Relaxed structures: C2/c BiVO4(010) on P4/nmm WO3(001)

1 cell of BiVO4(010) on 1 of WO3(001), with [101] along [100]; the film is strained by +3.8% and +3.6% in the plane and −2.9% along its normal. The learned potential PET-MAD placed the film on the substrate, for up to three pairs of terminations. DFT then relaxed up to 6 Å on each side of the interface, with the rest of the substrate held and the rest of the film rigid, and the same atoms of each slab alone.

The strained slab of C2/c BiVO4(010) alone (8 Bi, 32 O and 8 V atoms), relaxed in r2SCAN+rVV10:
48
Lattice="5.3025 0 0 0 5.3025 0 0 0 35.84" pbc="T T F"
O 5.126 3.435 7.13
O 2.096 1.984 7.347
Bi 3.41 0.373 8.249
V 0.889 2.845 8.183
O 1.674 4.309 8.979
O 5.282 1.574 9.107
O 2.728 1.507 9.989
O 4.268 4.198 9.972
Bi 0.831 0.209 10.813
V 3.536 2.875 10.851
O 4.768 2.206 11.807
O 2.263 3.527 11.756
O 2.206 0.863 12.804
O 4.812 4.855 12.807
V 3.505 0.21 13.722
Bi 0.85 2.87 13.723
O 4.179 1.536 14.625
O 2.826 4.19 14.627
O 1.527 1.534 15.6
O 0.177 4.192 15.594
V 0.854 0.211 16.503
Bi 3.505 2.858 16.497
O 4.85 0.867 17.417
O 2.157 4.857 17.419
O 2.161 2.204 18.424
O 4.857 3.514 18.421
Bi 3.501 0.218 19.34
V 0.854 2.861 19.34
O 0.175 1.538 20.244
O 1.527 4.187 20.242
O 2.828 1.541 21.212
O 4.179 4.185 21.217
Bi 0.854 0.207 22.114
V 3.505 2.862 22.12
O 4.809 2.206 23.036
O 2.199 3.518 23.034
O 4.768 4.851 24.035
O 2.263 0.879 24.083
V 3.536 0.225 24.988
Bi 0.83 2.857 25.025
O 4.274 1.541 25.868
O 2.722 4.165 25.854
O 5.282 4.23 26.737
O 1.671 1.659 26.868
Bi 3.41 3.026 27.595
V 0.889 0.195 27.661
O 2.096 4.639 28.501
O 5.132 0.78 28.724

The interface (8 Bi, 68 O, 8 V and 12 W atoms), relaxed in r2SCAN+rVV10:
96
Lattice="5.3025 0 0 0 5.3025 0 0 0 60.48" pbc="T T F"
O 0 2.65 7.261
W 0.006 2.653 8.946
O 1.351 1.299 9.22
O 3.949 1.298 9.222
O 1.346 4.006 9.211
O 3.942 3.998 9.211
W 2.656 0.001 9.637
O 5.3 2.655 11.269
O 2.653 5.3 11.354
W 0 2.651 13.023
O 1.326 1.326 13.28
O 3.977 1.326 13.28
O 1.326 3.977 13.28
O 3.977 3.977 13.28
W 2.651 0 13.536
O 0 2.651 15.19
O 2.651 0 15.289
W 0 2.651 16.944
O 1.326 1.326 17.2
O 3.977 1.326 17.2
O 1.326 3.977 17.2
O 3.977 3.977 17.2
W 2.651 0 17.457
O 0 2.651 19.111
O 2.651 0 19.21
W 0 2.651 20.864
O 1.326 1.326 21.12
O 3.977 1.326 21.12
O 1.326 3.977 21.12
O 3.977 3.977 21.12
W 2.651 0 21.377
O 0 2.651 23.031
O 2.651 0 23.13
W 0 2.651 24.784
O 1.326 1.326 25.041
O 3.977 1.326 25.041
O 1.326 3.977 25.041
O 3.977 3.977 25.041
W 2.638 0.008 25.279
O 2.559 0.064 27.027
O 0.123 2.564 26.978
O 3.713 3.731 28.643
W 5.101 2.595 28.719
O 4.135 1.069 28.845
O 1.094 4.107 28.987
W 2.48 5.262 29.111
O 1.472 1.466 29.207
O 2.973 5.014 30.789
O 4.894 2.827 30.863
O 0.479 5.224 31.909
V 5.066 3.737 32.296
Bi 2.341 0.797 32.633
O 0.857 2.905 33.27
O 3.545 4.204 33.258
O 3.971 1.541 34.445
O 1.292 0.201 34.527
Bi 2.57 3.604 35.291
V 5.172 0.838 35.377
O 4.395 4.739 36.14
O 0.494 2.077 36.347
O 3.147 2.156 37.216
O 1.796 4.814 37.21
V 2.474 0.832 38.119
Bi 5.125 3.48 38.113
O 3.777 0.177 39.035
O 1.167 1.489 39.033
O 3.781 2.826 40.04
O 1.174 4.136 40.037
Bi 5.121 0.84 40.956
V 2.474 3.483 40.955
O 1.794 2.16 41.86
O 3.147 4.809 41.858
O 4.448 2.163 42.827
O 0.496 4.807 42.833
Bi 2.474 0.829 43.73
V 5.125 3.484 43.736
O 3.818 4.14 44.65
O 1.126 2.828 44.652
O 1.13 0.175 45.657
O 3.825 1.485 45.654
V 5.125 0.832 46.572
Bi 2.47 3.491 46.573
O 0.496 2.158 47.475
O 4.446 4.811 47.477
O 3.138 2.1 48.453
O 1.788 4.885 48.495
V 2.457 0.861 49.402
Bi 5.13 3.462 49.437
O 3.817 0.063 50.269
O 1.153 1.594 50.286
O 3.753 2.613 51.175
O 1.033 4.305 51.283
Bi 4.953 0.74 52.022
V 2.483 3.522 52.09
O 3.346 4.738 52.923
O 1.881 2.473 53.153

The strained slab of C2/c BiVO4(010) alone (8 Bi, 32 O and 8 V atoms), relaxed in r2SCAN+rVV10:
48
Lattice="5.3025 0 0 0 5.3025 0 0 0 35.84" pbc="T T F"
O 4.511 2.499 7.123
O 0.667 4.772 7.347
Bi 2.266 0.772 8.245
V 5.104 3.558 8.179
O 3.646 4.339 8.979
O 1.07 2.647 9.1
O 1.137 0.097 9.995
O 3.769 1.622 9.979
Bi 2.441 3.502 10.828
V 5.076 0.895 10.861
O 0.452 2.134 11.814
O 4.413 4.917 11.763
O 3.112 2.186 12.791
O 1.761 4.844 12.786
V 2.438 0.862 13.695
Bi 5.09 3.51 13.688
O 3.742 0.206 14.61
O 1.132 1.518 14.608
O 3.746 2.856 15.616
O 1.139 4.166 15.612
Bi 5.086 0.87 16.532
V 2.439 3.512 16.531
O 1.759 2.19 17.435
O 3.112 4.838 17.434
O 4.413 2.192 18.403
O 0.461 4.837 18.409
Bi 2.438 0.859 19.305
V 5.09 3.513 19.312
O 1.091 2.857 20.228
O 3.783 4.17 20.226
O 1.095 0.204 21.233
O 3.79 1.515 21.23
V 5.09 0.861 22.148
Bi 2.435 3.521 22.149
O 0.461 2.187 23.051
O 4.411 4.841 23.053
O 3.103 2.129 24.029
O 1.753 4.915 24.071
V 2.421 0.891 24.978
Bi 5.095 3.492 25.012
O 3.781 0.092 25.844
O 1.118 1.624 25.861
O 3.718 2.642 26.751
O 0.998 4.334 26.858
Bi 4.918 0.769 27.598
V 2.448 3.551 27.666
O 3.311 4.767 28.498
O 1.846 2.502 28.729
